Relaxed structures: CuPSe

In CuPSe, a fraction x of the Cu atoms was replaced by Ag. Every composition used one cell of 12 atoms with 4 of these sites, and the atoms and the lattice relaxed.

CuPSe (Pnma), relaxed in PBEsol (VASP):
{"group": "Pnma", "cell": {"a": 11.439, "b": 3.722, "c": 5.353}, "sites": [["Cu", "4c", 0.1565, 0.25, 0.1052], ["P", "4c", 0.0122, 0.25, 0.3751], ["Se", "4c", 0.1645, 0.75, 0.8299]]}

Cu3AgP4Se4 (Pm), relaxed in PBEsol (VASP):
{"group": "Pm", "cell": {"a": 5.487, "b": 3.71, "c": 11.642, "beta": 90.87}, "sites": [["Ag", "1b", 0.1123, 0.5, 0.1514], ["Cu", "1a", 0.5998, 0, 0.3529], ["Cu", "1a", 0.8988, 0, 0.8425], ["Cu", "1b", 0.4021, 0.5, 0.6574], ["P", "1a", 0.6319, 0, 0.9823], ["P", "1a", 0.8787, 0, 0.4912], ["P", "1b", 0.1271, 0.5, 0.518], ["P", "1b", 0.3865, 0.5, 0.9981], ["Se", "1a", 0.6741, 0, 0.6636], ["Se", "1a", 0.7845, 0, 0.1664], ["Se", "1b", 0.1736, 0.5, 0.8277], ["Se", "1b", 0.3306, 0.5, 0.3487]]}

CuAgP2Se2 (Pmc21), relaxed in PBEsol (VASP):
{"group": "Pmc2_1", "cell": {"a": 3.687, "b": 5.669, "c": 11.789}, "sites": [["Ag", "2a", 0, 0.147, 0.6535], ["Cu", "2b", 0.5, 0.3493, 0.3519], ["P", "2a", 0, 0.1324, 0.0044], ["P", "2b", 0.5, 0.3745, 0.9847], ["Se", "2a", 0, 0.0815, 0.341], ["Se", "2b", 0.5, 0.4692, 0.6645]]}

CuAg3P4Se4 (Pm), relaxed in PBEsol (VASP):
{"group": "Pm", "cell": {"a": 5.783, "b": 3.658, "c": 12.058, "beta": 91.34}, "sites": [["Ag", "1a", 0.5985, 0, 0.6514], ["Ag", "1a", 0.9027, 0, 0.144], ["Ag", "1b", 0.3935, 0.5, 0.3615], ["Cu", "1b", 0.0914, 0.5, 0.8506], ["P", "1a", 0.6161, 0, 0.9994], ["P", "1a", 0.8743, 0, 0.5092], ["P", "1b", 0.1115, 0.5, 0.5011], ["P", "1b", 0.3714, 0.5, 0.979], ["Se", "1a", 0.7133, 0, 0.3369], ["Se", "1a", 0.8239, 0, 0.8405], ["Se", "1b", 0.2254, 0.5, 0.152], ["Se", "1b", 0.2778, 0.5, 0.6744]]}
